Relaxed structures: Sc2GeTe

In Sc2GeTe, every Te atom was replaced by S or Se. Each began in the structure of Sc2GeTe, and the atoms and the lattice relaxed within its symmetry.

Sc2GeTe (P63/mmc), relaxed in vdW-DF3-opt2 (Quantum ESPRESSO):
{"group": "P6_3/mmc", "cell": {"a": 3.987, "c": 13.267}, "sites": [["Ge", "2a", 0, 0, 0], ["Sc", "4f", "1/3", "2/3", 0.6084], ["Te", "2c", "1/3", "2/3", 0.25]]}

Sc2GeTe (P63/mmc), relaxed in HISS (our DFT code):
{"group": "P6_3/mmc", "cell": {"a": 4.019, "c": 13.338}, "sites": [["Ge", "2a", 0, 0, 0], ["Sc", "4f", "1/3", "2/3", 0.607], ["Te", "2c", "1/3", "2/3", 0.25]]}

Sc2GeTe (P63/mmc), relaxed in LDA (CP2K):
{"group": "P6_3/mmc", "cell": {"a": 3.925, "c": 13.101}, "sites": [["Ge", "2a", 0, 0, 0], ["Sc", "4f", "1/3", "2/3", 0.6091], ["Te", "2c", "1/3", "2/3", 0.25]]}

Sc2GeS (P63/mmc), relaxed in PBEsol (our DFT code):
{"group": "P6_3/mmc", "cell": {"a": 3.679, "c": 12.917}, "sites": [["Ge", "2a", 0, 0, 0], ["S", "2c", "1/3", "2/3", 0.25], ["Sc", "4f", "1/3", "2/3", 0.624]]}

Sc2GeS (P63/mmc), relaxed in vdW-DF3-opt2 (Quantum ESPRESSO):
{"group": "P6_3/mmc", "cell": {"a": 3.718, "c": 12.861}, "sites": [["Ge", "2a", 0, 0, 0], ["S", "2c", "1/3", "2/3", 0.25], ["Sc", "4f", "1/3", "2/3", 0.6225]]}

Sc2GeS (P63/mmc), relaxed in r2SCAN+SOC (our DFT code):
{"group": "P6_3/mmc", "cell": {"a": 3.764, "c": 12.896}, "sites": [["Ge", "2a", 0, 0, 0], ["S", "2c", "1/3", "2/3", 0.25], ["Sc", "4f", "1/3", "2/3", 0.6209]]}

Sc2GeS (P63/mmc), relaxed in HISS (our DFT code):
{"group": "P6_3/mmc", "cell": {"a": 3.775, "c": 12.819}, "sites": [["Ge", "2a", 0, 0, 0], ["S", "2c", "1/3", "2/3", 0.25], ["Sc", "4f", "1/3", "2/3", 0.6193]]}

Sc2GeS (P63/mmc), relaxed in HSE06 (our DFT code):
{"group": "P6_3/mmc", "cell": {"a": 3.767, "c": 12.865}, "sites": [["Ge", "2a", 0, 0, 0], ["S", "2c", "1/3", "2/3", 0.25], ["Sc", "4f", "1/3", "2/3", 0.6204]]}

Sc2GeS (P63/mmc), relaxed in LDA (CP2K):
{"group": "P6_3/mmc", "cell": {"a": 3.631, "c": 12.814}, "sites": [["Ge", "2a", 0, 0, 0], ["S", "2c", "1/3", "2/3", 0.25], ["Sc", "4f", "1/3", "2/3", 0.6247]]}

Sc2GeSe (P63/mmc), relaxed in r2SCAN (our DFT code):
{"group": "P6_3/mmc", "cell": {"a": 3.864, "c": 13.052}, "sites": [["Ge", "2a", 0, 0, 0], ["Sc", "4f", "1/3", "2/3", 0.6157], ["Se", "2c", "1/3", "2/3", 0.25]]}

Sc2GeSe (P63/mmc), relaxed in PBEsol (our DFT code):
{"group": "P6_3/mmc", "cell": {"a": 3.801, "c": 12.962}, "sites": [["Ge", "2a", 0, 0, 0], ["Sc", "4f", "1/3", "2/3", 0.6176], ["Se", "2c", "1/3", "2/3", 0.25]]}

Sc2GeSe (P63/mmc), relaxed in r2SCAN+SOC (our DFT code):
{"group": "P6_3/mmc", "cell": {"a": 3.864, "c": 13.052}, "sites": [["Ge", "2a", 0, 0, 0], ["Sc", "4f", "1/3", "2/3", 0.6157], ["Se", "2c", "1/3", "2/3", 0.25]]}

Sc2GeSe (P63/mmc), relaxed in HSE06 (our DFT code):
{"group": "P6_3/mmc", "cell": {"a": 3.866, "c": 13.021}, "sites": [["Ge", "2a", 0, 0, 0], ["Sc", "4f", "1/3", "2/3", 0.6153], ["Se", "2c", "1/3", "2/3", 0.25]]}

Sc2GeSe (P63/mmc), held on the lattice of Sc2GeTe, relaxed in r2SCAN (our DFT code):
{"group": "P6_3/mmc", "cell": {"a": 4.02, "c": 13.383}, "sites": [["Ge", "2a", 0, 0, 0], ["Sc", "4f", "1/3", "2/3", 0.6136], ["Se", "2c", "1/3", "2/3", 0.25]]}

Sc2GeSe (P63/mmc), held on the lattice of Sc2GeTe, relaxed in PBEsol (our DFT code):
{"group": "P6_3/mmc", "cell": {"a": 3.961, "c": 13.225}, "sites": [["Ge", "2a", 0, 0, 0], ["Sc", "4f", "1/3", "2/3", 0.6155], ["Se", "2c", "1/3", "2/3", 0.25]]}

Sc2GeSe (P63/mmc), held on the lattice of Sc2GeTe, relaxed in r2SCAN+SOC (our DFT code):
{"group": "P6_3/mmc", "cell": {"a": 4.019, "c": 13.384}, "sites": [["Ge", "2a", 0, 0, 0], ["Sc", "4f", "1/3", "2/3", 0.6135], ["Se", "2c", "1/3", "2/3", 0.25]]}

Sc2GeSe (P63/mmc), held on the lattice of Sc2GeTe, relaxed in HSE06 (our DFT code):
{"group": "P6_3/mmc", "cell": {"a": 4.015, "c": 13.352}, "sites": [["Ge", "2a", 0, 0, 0], ["Sc", "4f", "1/3", "2/3", 0.613], ["Se", "2c", "1/3", "2/3", 0.25]]}
